Relaxed structures from a DFT study of a vacancy of O at the 180° domain wall on (010) in polar orthorhombic (Pca21) Hf0.5Zr0.5O2

They can include metastable forms and reference structures, such as a clean host or a free molecule. Learned potentials proposed many of the starting structures, and made any amorphous part.

The defect with the wall at one place (Hf36O143Zr36, charge +2), relaxed in r2SCAN+rVV10:
215
Lattice="5.0325 5.3034 0 -5.0325 5.3034 0 -0.0003 -0.0012 45.9899" pbc="T T T"
O -1.252 4.156 0.025
O 3.78 4.156 0.025
O -3.742 6.356 0.027
O 1.29 6.356 0.027
Hf 0.07 2.589 1.234
Hf 0.07 7.893 1.234
Zr -2.378 5.414 1.279
Zr 2.655 5.414 1.279
O -0.732 0.857 2.319
O 1.783 1.999 2.263
O -0.732 6.16 2.319
O 1.783 7.302 2.263
O -0.813 3.544 2.805
O -0.813 8.847 2.805
O -3.332 4.607 2.864
O 1.701 4.606 2.864
Zr -2.503 2.848 3.919
Zr 2.53 2.848 3.919
Hf 0.012 5.209 3.948
Hf 0.012 10.512 3.948
O -1.223 1.515 4.958
O -3.754 6.551 4.955
O 1.279 6.551 4.955
O -1.223 6.819 4.958
O 1.275 3.906 5.289
O -1.226 4.157 5.29
O 3.806 4.157 5.29
O 1.275 9.209 5.289
Hf 0.024 2.55 6.315
Zr -2.49 5.516 6.32
Zr 2.543 5.516 6.32
Hf 0.024 7.853 6.315
O 1.808 2.014 7.323
O 1.808 7.317 7.323
O -0.699 0.803 7.35
O -0.699 6.106 7.35
O -0.693 3.452 7.997
O -3.22 4.669 8.024
O 1.813 4.669 8.024
O -0.693 8.755 7.997
Zr -2.488 2.869 9.007
Zr 2.545 2.869 9.007
Hf 0.027 5.204 9.016
Hf 0.027 10.507 9.016
O -1.233 1.513 10.061
O -3.765 6.562 10.06
O 1.267 6.563 10.06
O -1.233 6.817 10.062
O 1.287 3.901 10.391
O -1.216 4.179 10.388
O 3.817 4.179 10.388
O 1.287 9.204 10.391
Hf 0.009 2.569 11.387
Zr -2.504 5.509 11.408
Zr 2.528 5.509 11.408
Hf 0.009 7.873 11.387
O 1.679 1.951 12.496
O 1.68 7.254 12.495
O -0.837 0.916 12.554
O -0.837 6.221 12.555
O -0.732 3.524 13.025
O -0.731 8.827 13.026
O -3.252 4.652 13.075
O 1.781 4.651 13.074
Zr -2.383 2.787 14.053
Hf -4.95 5.264 14.09
Hf 0.083 5.263 14.089
Zr -2.382 8.09 14.053
O 1.305 3.741 15.328
O 1.306 9.046 15.329
O -1.286 1.55 15.359
O -1.195 4.26 15.363
O 3.837 4.261 15.363
O -3.828 6.454 15.407
O 1.205 6.455 15.404
O -1.287 6.852 15.362
Hf -0.031 2.75 16.53
Hf -0.031 8.054 16.532
Zr -2.583 5.225 16.552
Zr 2.448 5.226 16.552
O -1.736 3.361 17.62
O -1.738 8.663 17.621
O -4.26 4.511 17.66
O 0.773 4.51 17.659
O 0.774 1.849 18.196
O -1.742 6.028 18.241
O 3.294 6.031 18.235
O 0.773 7.153 18.193
Hf -0.01 0.151 19.237
Hf -0.013 5.445 19.237
Zr -2.536 7.814 19.217
Zr 2.5 7.817 19.218
O 1.243 3.843 20.317
O -1.255 4.107 20.321
O 3.774 4.11 20.316
O 1.245 9.163 20.319
O -1.308 1.463 20.649
O -3.846 6.504 20.674
O 1.19 6.507 20.651
O -1.312 6.765 20.66
Hf -0.03 2.807 21.626
Zr -2.548 5.157 21.627
Zr 2.479 5.159 21.61
Hf -0.039 8.128 21.6
O -1.814 3.354 22.676
O 0.679 4.561 22.688
O -1.808 8.665 22.7
O 0.69 9.857 22.732
O 0.641 7.222 23.341
O 0.653 1.929 23.419
O -1.876 5.994 23.407
O 3.187 5.982 23.366
Hf -0.067 0.178 24.347
Hf -0.045 5.493 24.302
Zr -2.558 7.818 24.331
Zr 2.412 7.799 24.28
O 1.213 3.915 25.365
O -1.286 4.116 25.38
O 1.215 9.175 25.426
O 3.744 4.132 25.478
O -1.375 1.486 25.684
O 1.166 6.48 25.753
O -1.327 6.795 25.757
O 1.127 1.269 25.93
Hf -0.147 2.896 26.555
Zr -2.56 5.164 26.76
Zr 2.477 5.162 26.757
Hf -0.015 8.094 26.755
O -1.746 3.398 27.806
O 0.815 4.257 27.905
O -4.235 4.551 27.873
O -1.655 8.727 27.936
O 3.493 6.109 28.339
O -1.788 6.066 28.428
O 0.803 7.044 28.357
Hf 4.899 5.187 29.538
Hf -0.048 5.35 29.469
Zr 2.493 7.726 29.469
Zr -2.428 7.787 29.582
O 1.154 3.685 30.505
O -1.354 4.065 30.485
O -3.8 6.369 30.475
O 1.146 8.966 30.521
O 3.67 4.01 30.593
O -1.284 1.354 30.833
O 1.222 6.34 30.78
O -1.266 6.688 30.871
Hf -0.113 2.742 31.906
Zr -2.605 5.082 31.903
Zr 2.412 5.078 31.989
Hf -0.034 7.999 31.975
O -1.863 3.291 32.858
O 0.652 4.47 32.911
O -1.813 8.578 32.911
O 0.658 9.799 32.866
O 0.759 1.77 33.43
O -1.777 5.928 33.535
O 0.762 7.08 33.536
O 3.252 5.953 33.571
Hf -0.022 0.07 34.625
Hf -0.029 5.375 34.648
Zr -2.541 7.71 34.62
Zr 2.505 7.722 34.648
O 1.193 3.766 35.572
O -1.309 4.02 35.584
O 3.73 4.024 35.585
O 1.192 9.076 35.568
O -1.243 1.361 35.942
O -3.789 6.429 35.912
O 1.251 6.438 35.948
O -1.254 6.663 35.934
Hf -0.023 2.739 37.011
Zr -2.55 5.066 37.021
Zr 2.494 5.06 37.019
Hf -0.026 8.04 37.006
O -1.826 3.258 37.949
O 0.684 4.494 37.978
O -1.825 8.557 37.952
O 0.681 9.797 37.975
O 0.72 1.821 38.629
O 0.709 7.133 38.64
O -1.792 5.922 38.662
O 3.241 5.924 38.663
Hf -0.007 0.081 39.714
Hf -0.005 5.386 39.712
Zr -2.523 7.724 39.711
Zr 2.506 7.725 39.709
O 1.224 3.777 40.683
O -1.277 4.029 40.687
O 3.756 4.029 40.688
O 1.224 9.082 40.684
O -1.24 1.378 41.027
O -3.772 6.428 41.024
O 1.262 6.428 41.026
O -1.24 6.681 41.029
Hf 0.008 2.728 42.081
Zr -2.511 5.088 42.107
Zr 2.521 5.088 42.108
Hf 0.009 8.031 42.082
O -1.715 3.308 43.103
O 0.795 4.425 43.149
O -1.715 8.611 43.104
O 0.796 9.728 43.149
O 0.775 1.787 43.678
O -1.74 5.932 43.727
O 3.293 5.933 43.726
O 0.775 7.091 43.679
Hf -0.021 0.041 44.794
Hf -0.021 5.344 44.795
Zr -2.593 7.818 44.763
Zr 2.44 7.819 44.763
O 1.231 3.765 45.923
O 1.231 9.068 45.924
O -1.205 1.565 45.964
O -1.205 6.868 45.964

The defect with the wall at one place (Hf36O143Zr36, charge +2), relaxed in r2SCAN+rVV10:
215
Lattice="5.0325 5.3034 0 -5.0325 5.3034 0 -0.0003 -0.0012 45.9899" pbc="T T T"
O 1.237 3.75 0.019
O -3.905 6.345 0.014
O 1.126 6.345 0.013
O 1.236 9.055 0.015
O -1.256 4.158 0.059
O 3.777 4.159 0.063
Hf -0.035 2.555 1.175
Zr -2.512 5.38 1.195
Zr 2.518 5.382 1.197
Hf -0.033 7.86 1.177
O 1.656 1.93 2.284
O -0.849 6.107 2.317
O 4.183 6.105 2.319
O 1.667 7.243 2.274
O -0.838 3.458 2.836
O -0.836 8.763 2.843
O -3.356 4.574 2.886
O 1.674 4.573 2.885
Zr -2.555 2.791 3.862
Zr 2.473 2.792 3.858
Hf -0.05 5.162 3.878
Hf -0.041 10.47 3.878
O -1.307 1.461 4.982
O -3.833 6.487 4.997
O 1.19 6.496 4.964
O -1.318 6.767 4.977
O 1.26 3.828 5.315
O -1.247 4.121 5.293
O 3.792 4.116 5.3
O 1.261 9.14 5.315
Hf -0.026 2.488 6.277
Zr -2.541 5.442 6.276
Zr 2.494 5.445 6.259
Hf -0.041 7.81 6.25
O 1.69 7.216 7.336
O 1.689 1.907 7.44
O -0.785 6.092 7.369
O 4.245 6.062 7.398
O -0.757 3.413 7.957
O 1.792 4.597 8.022
O -0.704 8.725 8.018
O -3.24 4.63 8.065
Zr -2.538 2.776 8.912
Hf 0.035 5.156 8.92
Zr 2.574 2.81 8.986
Hf 0.027 10.464 9.009
O -1.29 1.464 10.029
O 1.226 6.421 10.118
O -1.266 6.74 10.082
O -1.194 4.083 10.304
O 1.306 3.756 10.424
O 3.834 4.145 10.415
O -3.81 6.454 10.413
O 1.303 9.051 10.384
Hf -0.148 2.554 11.303
Zr -2.421 5.273 11.377
Zr 2.516 5.429 11.432
Hf -0.021 7.806 11.423
O -0.749 0.892 12.495
O 1.675 7.185 12.506
O -0.988 6.226 12.579
O -0.892 3.551 12.941
O 1.647 4.403 13.033
O -3.356 4.686 13.058
O -0.807 8.826 13.069
Zr -2.541 2.865 14.141
Hf -0.013 5.225 14.146
Hf -0.002 10.548 14.142
Zr 2.621 2.966 14.333
O -3.71 6.648 14.988
O -1.219 1.558 15.146
O 1.292 6.555 15.131
O -1.177 6.855 15.21
O -1.255 4.196 15.43
O 1.249 3.988 15.54
O 3.776 4.186 15.516
O 1.242 9.254 15.479
Hf 0.005 2.58 16.557
Zr -2.49 5.551 16.562
Zr 2.521 5.57 16.599
Hf 0.056 7.864 16.6
O -0.661 0.804 17.514
O 1.826 2.049 17.453
O -0.684 6.099 17.548
O 1.839 7.352 17.515
O -0.725 3.479 18.18
O -3.244 4.683 18.206
O 1.796 4.687 18.242
O -0.719 8.776 18.2
Zr -2.518 2.899 19.294
Zr 2.507 2.885 19.267
Hf -0.007 5.218 19.287
Hf -0.009 10.523 19.272
O -1.233 1.516 20.218
O -3.763 6.594 20.208
O 1.266 6.596 20.223
O -1.237 6.82 20.227
O 1.225 3.94 20.595
O -1.277 4.159 20.591
O 3.752 4.158 20.585
O 1.223 9.258 20.593
Hf -0.008 2.557 21.647
Hf -0.011 7.864 21.645
Zr -2.527 5.547 21.658
Zr 2.508 5.538 21.655
O -0.709 0.799 22.617
O 1.793 2.041 22.593
O -0.712 6.106 22.621
O 1.797 7.348 22.591
O -0.735 3.465 23.285
O -3.262 4.683 23.314
O 1.77 4.683 23.313
O -0.738 8.77 23.286
Zr -2.539 2.878 24.348
Zr 2.494 2.879 24.35
Hf -0.024 5.215 24.352
Hf -0.024 10.518 24.352
O -1.26 1.518 25.329
O -3.791 6.575 25.332
O 1.241 6.574 25.332
O -1.26 6.822 25.33
O 1.211 3.921 25.676
O -1.29 4.173 25.672
O 3.742 4.173 25.672
O 1.211 9.224 25.675
Hf -0.042 2.57 26.72
Zr -2.555 5.514 26.746
Zr 2.478 5.514 26.746
Hf -0.042 7.874 26.72
O 1.678 1.989 27.75
O 1.678 7.293 27.75
O -0.832 0.877 27.797
O -0.833 6.18 27.797
O -0.806 3.511 28.323
O -0.806 8.814 28.324
O -3.323 4.671 28.373
O 1.71 4.671 28.373
Zr -2.47 2.784 29.401
Zr 2.562 2.784 29.401
Hf -0.011 5.257 29.435
Hf -0.011 10.56 29.435
O -1.275 1.531 30.575
O 1.177 3.733 30.609
O -1.276 6.834 30.575
O 1.177 9.036 30.609
O -1.318 4.245 30.663
O 3.715 4.245 30.663
O -3.825 6.446 30.668
O 1.208 6.446 30.668
Hf -0.105 2.711 31.863
Zr -2.687 5.187 31.907
Zr 2.345 5.187 31.907
Hf -0.105 8.015 31.863
O -1.821 3.299 32.898
O -1.821 8.602 32.898
O 0.694 4.447 32.954
O 0.694 9.751 32.954
O 0.762 1.764 33.45
O 0.762 7.067 33.45
O -1.751 5.992 33.506
O 3.281 5.992 33.506
Hf -0.055 0.092 34.579
Hf -0.055 5.395 34.579
Zr -2.574 7.757 34.55
Zr 2.459 7.757 34.55
O 1.181 3.787 35.597
O -1.321 4.052 35.594
O 3.712 4.052 35.594
O 1.181 9.09 35.597
O -1.323 1.395 35.928
O -3.855 6.447 35.93
O 1.178 6.447 35.93
O -1.323 6.698 35.928
Hf -0.07 2.751 36.946
Hf -0.07 8.054 36.946
Zr -2.589 5.088 36.952
Zr 2.444 5.088 36.952
O -1.853 3.288 37.963
O 0.654 4.496 37.991
O -1.853 8.592 37.963
O 0.654 9.8 37.991
O 0.64 1.85 38.637
O 0.64 7.153 38.637
O -1.865 5.935 38.663
O 3.167 5.934 38.663
Hf -0.08 0.097 39.648
Hf -0.08 5.4 39.648
Zr -2.598 7.736 39.639
Zr 2.435 7.735 39.639
O 1.183 3.786 40.704
O -1.318 4.043 40.702
O 3.715 4.043 40.702
O 1.183 9.09 40.703
O -3.874 6.423 41.028
O 1.158 6.423 41.028
O -1.345 6.706 41.031
O 3.688 6.706 41.031
Hf -0.064 2.731 42.021
Zr -2.583 5.096 42.042
Zr 2.45 5.096 42.042
Hf -0.065 8.035 42.02
O -1.725 3.357 43.142
O -1.725 8.661 43.143
O 0.792 4.376 43.203
O 0.792 9.68 43.202
O 0.672 1.773 43.663
O -1.84 5.959 43.712
O 3.193 5.958 43.712
O 0.673 7.076 43.661
Zr 2.318 2.516 44.684
Hf -0.145 5.342 44.72
Hf 4.888 5.341 44.722
Zr 2.318 7.819 44.683
O -1.375 1.564 45.969
O -1.375 6.868 45.971

The defect with the wall at one place (Hf36O143Zr36, charge +2), relaxed in r2SCAN+rVV10:
215
Lattice="5.0325 5.3034 0 -5.0325 5.3034 0 -0.0003 -0.0012 45.9899" pbc="T T T"
O -1.24 4.172 0.041
O 3.792 4.172 0.041
O -3.789 6.377 0.022
O 1.244 6.377 0.022
Hf 0.043 2.601 1.206
Zr -2.412 5.428 1.244
Zr 2.621 5.428 1.244
Hf 0.043 7.905 1.206
O -0.755 0.859 2.308
O 1.761 2.014 2.257
O -0.755 6.163 2.309
O 1.761 7.318 2.257
O -0.8 3.535 2.821
O -0.8 8.838 2.821
O -3.321 4.631 2.872
O 1.712 4.631 2.872
Zr -2.511 2.859 3.894
Zr 2.521 2.859 3.894
Hf 0.002 5.22 3.921
Hf 0.002 10.523 3.921
O -1.243 1.522 4.957
O -3.774 6.566 4.955
O 1.258 6.566 4.955
O -1.243 6.826 4.959
O 1.277 3.916 5.291
O -1.224 4.171 5.293
O 3.809 4.17 5.293
O 1.277 9.22 5.291
Hf 0.015 2.562 6.289
Zr -2.499 5.527 6.293
Zr 2.533 5.526 6.294
Hf 0.015 7.867 6.29
O 1.792 2.019 7.328
O 1.794 7.324 7.325
O -0.714 0.821 7.354
O -0.716 6.127 7.356
O -0.688 3.462 7.996
O -3.215 4.684 8.024
O 1.818 4.682 8.024
O -0.686 8.764 7.999
Zr -2.483 2.883 8.98
Zr 2.552 2.881 8.982
Hf 0.032 5.216 8.99
Hf 0.032 10.521 8.991
O -1.24 1.531 10.067
O -3.771 6.569 10.073
O 1.26 6.572 10.065
O -1.241 6.834 10.078
O 1.304 3.902 10.392
O -1.2 4.205 10.385
O 3.833 4.203 10.387
O 1.305 9.209 10.395
Hf 0.011 2.583 11.366
Zr -2.501 5.517 11.394
Zr 2.532 5.522 11.387
Hf 0.017 7.891 11.367
O 1.628 1.928 12.537
O 1.645 7.24 12.516
O -0.877 0.96 12.582
O -0.885 6.278 12.6
O -0.737 3.561 12.998
O -0.717 8.869 13.011
O 1.787 4.64 13.059
O -3.245 4.653 13.075
Zr -2.362 2.796 14.024
Zr -2.343 8.099 14.008
Hf -4.928 5.291 14.069
Hf 0.102 5.263 14.057
O 1.344 3.718 15.321
O 1.341 9.044 15.339
O -1.309 1.577 15.366
O -1.153 4.27 15.362
O 3.873 4.278 15.363
O 1.176 6.448 15.403
O -1.329 6.88 15.397
O -3.871 6.425 15.481
Hf -0.003 2.741 16.527
Zr -2.557 5.222 16.549
Zr 2.459 5.24 16.516
Hf -0.029 8.071 16.5
O -1.688 3.39 17.629
O 0.808 4.497 17.648
O -4.204 4.487 17.723
O -1.682 8.704 17.67
O 0.775 7.131 18.147
O -1.749 6.05 18.249
O 3.32 6.044 18.185
O 0.778 1.861 18.264
Zr 2.437 7.842 19.149
Hf -0.033 0.162 19.247
Hf -0.001 5.459 19.19
Zr -2.522 7.852 19.221
O 1.238 3.883 20.304
O -1.253 4.151 20.315
O 3.768 4.178 20.423
O 1.243 9.145 20.357
O -1.368 1.528 20.546
O 1.182 6.456 20.623
O -1.314 6.833 20.649
O 1.127 1.236 20.836
Hf -0.136 2.876 21.478
Zr -2.532 5.175 21.669
Zr 2.483 5.193 21.677
Hf 0.009 8.089 21.669
O -1.68 3.44 22.749
O -4.157 4.517 22.805
O 0.894 4.212 22.851
O -1.552 8.779 22.913
O 3.586 6.167 23.192
O 0.889 6.989 23.214
O -1.737 6.108 23.311
Hf 4.894 5.159 24.415
Hf -0.042 5.331 24.363
Zr 2.509 7.734 24.37
Zr -2.431 7.801 24.489
O -3.792 6.336 25.341
O 1.147 3.665 25.441
O -1.358 4.08 25.403
O 1.142 8.938 25.432
O 3.66 4.02 25.521
O -1.289 1.36 25.729
O 1.217 6.321 25.669
O -1.275 6.7 25.776
Hf -0.136 2.743 26.825
Zr -2.621 5.092 26.803
Zr 2.398 5.079 26.899
Hf -0.047 8 26.885
O -1.878 3.299 27.772
O 0.644 4.468 27.831
O -1.816 8.585 27.834
O 0.65 9.801 27.774
O 0.755 1.766 28.334
O -1.785 5.933 28.441
O 0.758 7.076 28.441
O 3.248 5.963 28.477
Hf -0.034 0.07 29.53
Zr -2.553 7.711 29.527
Hf -0.043 5.378 29.555
Zr 2.492 7.723 29.556
O 1.181 3.769 30.484
O -1.321 4.021 30.495
O 3.719 4.026 30.497
O 1.18 9.078 30.477
O -3.806 6.432 30.822
O -1.271 6.663 30.846
O -1.259 1.361 30.853
O 1.235 6.442 30.86
Hf -0.039 2.743 31.917
Zr -2.566 5.066 31.927
Zr 2.478 5.06 31.924
Hf -0.043 8.046 31.912
O -1.851 3.255 32.853
O 0.659 4.502 32.881
O -1.849 8.555 32.856
O 0.657 9.805 32.878
O 0.697 1.828 33.546
O -1.816 5.92 33.579
O 3.217 5.922 33.58
O 0.685 7.141 33.556
Hf -0.018 0.091 34.622
Hf -0.017 5.396 34.62
Zr -2.534 7.72 34.619
Zr 2.495 7.721 34.617
O 1.215 3.795 35.575
O -1.287 4.016 35.575
O 3.746 4.016 35.577
O 1.215 9.101 35.576
O -1.256 1.36 35.947
O -3.788 6.453 35.947
O 1.245 6.453 35.949
O -1.256 6.662 35.95
Hf -0.019 2.75 36.982
Zr -2.535 5.069 36.993
Zr 2.497 5.069 36.993
Hf -0.018 8.053 36.983
O -1.824 3.265 37.946
O -1.824 8.569 37.947
O 0.682 4.504 37.974
O 0.682 9.808 37.974
O 0.694 1.846 38.641
O 0.694 7.15 38.642
O -1.813 5.925 38.669
O 3.22 5.926 38.669
Hf -0.016 0.095 39.688
Hf -0.016 5.398 39.688
Zr -2.535 7.732 39.684
Zr 2.498 7.732 39.684
O 1.227 3.792 40.685
O -1.274 4.036 40.686
O 3.759 4.036 40.686
O 1.227 9.096 40.685
O -1.261 1.389 41.029
O -3.792 6.438 41.026
O 1.241 6.438 41.026
O -1.261 6.692 41.029
Hf -0.002 2.74 42.053
Zr -2.52 5.098 42.08
Zr 2.512 5.098 42.08
Hf -0.002 8.043 42.053
O -1.712 3.327 43.106
O -1.712 8.63 43.106
O 0.799 4.423 43.158
O 0.8 9.726 43.158
O 0.748 1.797 43.672
O -1.768 5.942 43.724
O 3.265 5.942 43.724
O 0.748 7.101 43.672
Zr -2.625 7.832 44.73
Zr 2.407 7.832 44.73
Hf -0.047 0.054 44.768
Hf -0.047 5.358 44.768
O 1.243 3.787 45.94
O 1.243 9.09 45.94
O -1.251 1.582 45.957
O -1.251 6.885 45.957

The defect with the wall at one place (Hf36O143Zr36, charge +2), relaxed in r2SCAN+rVV10:
215
Lattice="5.0325 5.3034 0 -5.0325 5.3034 0 -0.0003 -0.0012 45.9899" pbc="T T T"
O -1.274 4.185 0.019
O 3.759 4.185 0.019
O -3.812 6.395 0.018
O 1.22 6.395 0.018
Hf 0.031 2.595 1.219
Zr -2.447 5.426 1.244
Zr 2.585 5.426 1.244
Hf 0.031 7.899 1.219
O -0.77 0.834 2.309
O 1.741 1.993 2.269
O -0.77 6.137 2.309
O 1.741 7.296 2.269
O -0.814 3.513 2.831
O -0.813 8.817 2.831
O -3.331 4.61 2.88
O 1.702 4.61 2.88
Zr -2.521 2.837 3.908
Zr 2.511 2.837 3.907
Hf -0.01 5.2 3.925
Hf -0.01 10.504 3.924
O -1.248 1.495 4.964
O -3.778 6.541 4.961
O 1.254 6.541 4.961
O -1.248 6.799 4.964
O 1.271 3.894 5.303
O -1.228 4.14 5.303
O 3.804 4.14 5.303
O 1.271 9.197 5.303
Hf 0.016 2.529 6.297
Zr -2.5 5.499 6.303
Zr 2.532 5.498 6.303
Hf 0.016 7.832 6.297
O 1.813 1.998 7.323
O 1.812 7.301 7.323
O -0.692 0.775 7.35
O -0.693 6.079 7.351
O -0.674 3.419 8.016
O -3.199 4.654 8.044
O 1.835 4.654 8.044
O -0.673 8.722 8.017
Zr -2.482 2.847 8.995
Zr 2.552 2.847 8.996
Hf 0.032 5.17 9.003
Hf 0.031 10.474 9.003
O -1.228 1.463 10.046
O -3.757 6.552 10.046
O 1.273 6.552 10.046
O -1.228 6.767 10.051
O 1.308 3.894 10.416
O -1.193 4.121 10.415
O 3.84 4.118 10.418
O 1.308 9.2 10.416
Hf 0.039 2.515 11.367
Zr -2.476 5.493 11.373
Zr 2.557 5.492 11.375
Hf 0.043 7.82 11.37
O -0.667 0.77 12.445
O 1.825 1.976 12.427
O 1.839 7.287 12.417
O -0.677 6.083 12.455
O -0.631 3.408 13.104
O -3.154 4.648 13.14
O 1.88 4.642 13.135
O -0.621 8.709 13.116
Zr -2.432 2.844 14.066
Zr 2.604 2.831 14.064
Hf 0.078 5.161 14.074
Hf 0.087 10.476 14.074
O -1.189 1.473 15.145
O 1.303 6.533 15.145
O -3.714 6.515 15.19
O -1.202 6.771 15.181
O 1.37 3.849 15.498
O -3.656 3.868 15.527
O -1.138 4.15 15.493
O 3.902 4.133 15.492
Zr 2.605 5.467 16.448
Hf 0.074 7.83 16.432
Hf 0.079 2.507 16.453
Zr -2.437 5.465 16.502
O -0.737 0.834 17.607
O 1.744 7.199 17.551
O 1.718 1.896 17.669
O -0.774 6.221 17.685
O -0.677 3.495 18.083
O 1.896 4.587 18.158
O -0.568 8.82 18.155
O -3.128 4.663 18.277
Zr -2.355 2.759 19.062
Hf 0.183 5.146 19.121
Zr -2.212 8.071 19.101
Hf -4.889 5.236 19.219
O -1.146 1.514 20.201
O 1.416 3.578 20.445
O 1.335 6.271 20.425
O -1.047 4.131 20.506
O 3.939 4.196 20.539
O -1.209 6.784 20.451
O 1.411 8.89 20.498
O -3.838 6.256 20.894
Hf -0.051 2.566 21.545
Zr -2.403 5.075 21.72
Zr 2.507 5.141 21.693
Hf 0.089 7.86 21.659
O 4.013 6.2 22.837
O -1.281 3.479 22.968
O 1.254 3.947 22.968
O -3.781 4.159 22.992
O 1.253 6.688 22.96
O -1.21 8.772 23.038
O -1.485 6.178 23.193
Hf 0.001 5.069 24.242
Zr 2.422 7.833 24.341
Hf -0.12 10.342 24.256
Zr -2.463 7.843 24.456
O -3.743 6.23 25.07
O 1.062 3.565 25.512
O 3.557 4.148 25.493
O -1.428 4.207 25.454
O 1.146 6.235 25.481
O 1.074 8.874 25.496
O -1.335 1.488 25.608
O -1.421 6.84 25.864
Zr -2.707 5.232 26.785
Hf -0.316 2.813 26.881
Zr 2.284 5.175 26.867
Hf -0.205 8.107 26.939
O -1.988 3.464 27.817
O 0.558 4.554 27.835
O 0.559 9.917 27.757
O 3.137 3.461 27.89
O 0.728 1.845 28.294
O -1.844 6.074 28.438
O 3.228 6.147 28.378
O 0.712 7.139 28.395
Hf -0.133 0.164 29.505
Hf -0.143 5.463 29.544
Zr -2.647 7.805 29.536
Zr 2.392 7.82 29.558
O 1.078 3.849 30.489
O -1.42 4.122 30.502
O 3.618 4.139 30.502
O 1.074 9.163 30.468
O 1.129 1.21 30.808
O -1.355 1.458 30.831
O 1.141 6.524 30.841
O -1.363 6.763 30.852
Hf -0.134 2.826 31.919
Zr -2.66 5.16 31.927
Zr 2.382 5.152 31.925
Hf -0.134 8.136 31.916
O -1.939 3.341 32.852
O 3.1 3.342 32.86
O 0.575 4.58 32.885
O 0.576 9.887 32.881
O 0.622 1.907 33.539
O 0.611 7.218 33.547
O -1.892 6.003 33.577
O 3.146 6.01 33.572
Hf -0.096 0.171 34.623
Hf -0.095 5.474 34.621
Zr -2.61 7.799 34.619
Zr 2.418 7.8 34.616
O 1.139 3.869 35.577
O -1.362 4.093 35.576
O 3.671 4.094 35.578
O 1.139 9.175 35.577
O -1.33 1.437 35.946
O -3.861 6.526 35.945
O 1.172 6.526 35.945
O -1.33 6.74 35.949
Hf -0.087 2.819 36.987
Zr -2.606 5.142 36.995
Zr 2.426 5.142 36.995
Hf -0.087 8.123 36.988
O -1.89 3.336 37.948
O 3.143 3.336 37.949
O 0.618 4.571 37.976
O 0.619 9.874 37.976
O 0.635 1.912 38.642
O 0.636 7.215 38.642
O -1.869 5.991 38.669
O 3.164 5.992 38.669
Hf -0.072 0.158 39.692
Hf -0.073 5.461 39.692
Zr -2.589 7.795 39.687
Zr 2.444 7.795 39.687
O 1.173 3.85 40.689
O -1.327 4.096 40.689
O 3.706 4.097 40.689
O 1.173 9.154 40.689
O -1.312 1.45 41.031
O -3.842 6.495 41.028
O 1.191 6.495 41.028
O -1.312 6.753 41.031
Hf -0.047 2.791 42.065
Zr -2.568 5.153 42.082
Zr 2.465 5.153 42.082
Hf -0.047 8.094 42.065
O -1.757 3.382 43.112
O -1.757 8.685 43.112
O 0.758 4.476 43.161
O 0.758 9.78 43.161
O 0.711 1.854 43.682
O -1.8 5.998 43.722
O 3.233 5.998 43.722
O 0.711 7.157 43.682
Zr 2.388 2.565 44.745
Zr 2.388 7.869 44.745
Hf -0.089 0.093 44.77
Hf -0.089 5.396 44.77
O -1.281 1.597 45.973
O 1.219 3.807 45.974
O -1.281 6.9 45.973
O 1.219 9.11 45.974
